Relaxed surfaces of CoSiW4 (P4/mcc)

Miller indices refer to the conventional cell with roughly a = 6.0 Å, c = 4.8 Å. A slab's termination, or an adsorbate's site, needn't be the most stable one. Unless it was free, the lattice is the bulk crystal's, which may come from another functional.

A (100) slab with Co2Si4 beyond the crystal's formula (Co6Si8W16), relaxed in r2SCAN:
30
Lattice="4.8497 0 0 0 5.9167 0 0 0 28.4395" pbc="T T F"
Si 2.425 1.864 7.897
Si 0 4.053 7.897
Co 1.212 0 8.236
Co 3.637 0 8.236
W 0 1.932 9.254
W 2.425 3.985 9.254
W 2.425 0.886 10.323
W 0 5.03 10.323
Si 1.212 2.958 11.257
Si 3.637 2.958 11.257
W 0 0.938 12.228
W 2.425 4.979 12.228
W 2.425 1.994 13.289
W 0 3.923 13.289
Co 1.212 0 14.22
Co 3.637 0 14.22
W 0 1.994 15.151
W 2.425 3.923 15.151
W 2.425 0.938 16.212
W 0 4.979 16.212
Si 1.212 2.958 17.182
Si 3.637 2.958 17.182
W 0 0.886 18.116
W 2.425 5.03 18.116
W 2.425 1.932 19.186
W 0 3.985 19.186
Co 1.212 0 20.203
Co 3.637 0 20.203
Si 0 1.864 20.542
Si 2.425 4.053 20.542

A (100) slab with Co2Si4W2 beyond the crystal's formula (Co8Si10W26), relaxed in r2SCAN:
44
Lattice="4.8497 0 0 0 11.8334 0 0 0 24.6396" pbc="T T F"
W 2.425 10.497 7.577
Si 0 1.202 7.821
Si 2.425 4.511 7.815
Si 0 7.32 7.854
W 2.425 8.104 8.408
W 0 9.8 8.429
W 2.425 2.058 8.469
W 0 3.741 8.461
Co 1.216 5.895 9.179
Co 3.634 5.895 9.179
Co 1.224 11.803 9.333
Co 3.625 11.803 9.333
W 0 2.024 10.343
W 2.425 3.886 10.319
W 0 7.886 10.338
W 2.425 9.818 10.313
W 0 5.029 11.29
W 2.425 6.792 11.296
W 2.425 0.933 11.353
W 0 10.91 11.367
Si 1.214 2.987 12.331
Si 3.635 2.987 12.331
Si 1.214 8.847 12.308
Si 3.635 8.847 12.308
W 0 0.923 13.273
W 2.425 5.041 13.343
W 0 6.805 13.349
W 2.425 10.9 13.287
W 2.425 2.016 14.327
W 0 3.948 14.302
W 2.425 7.947 14.321
W 0 9.809 14.297
Co 1.224 0.03 15.306
Co 3.625 0.03 15.306
Co 1.216 5.938 15.461
Co 3.634 5.938 15.461
W 0 2.034 16.211
W 2.425 3.73 16.232
W 0 8.093 16.179
W 2.425 9.775 16.171
Si 0 4.514 16.786
Si 2.425 7.323 16.824
Si 0 10.631 16.819
W 2.425 1.337 17.063
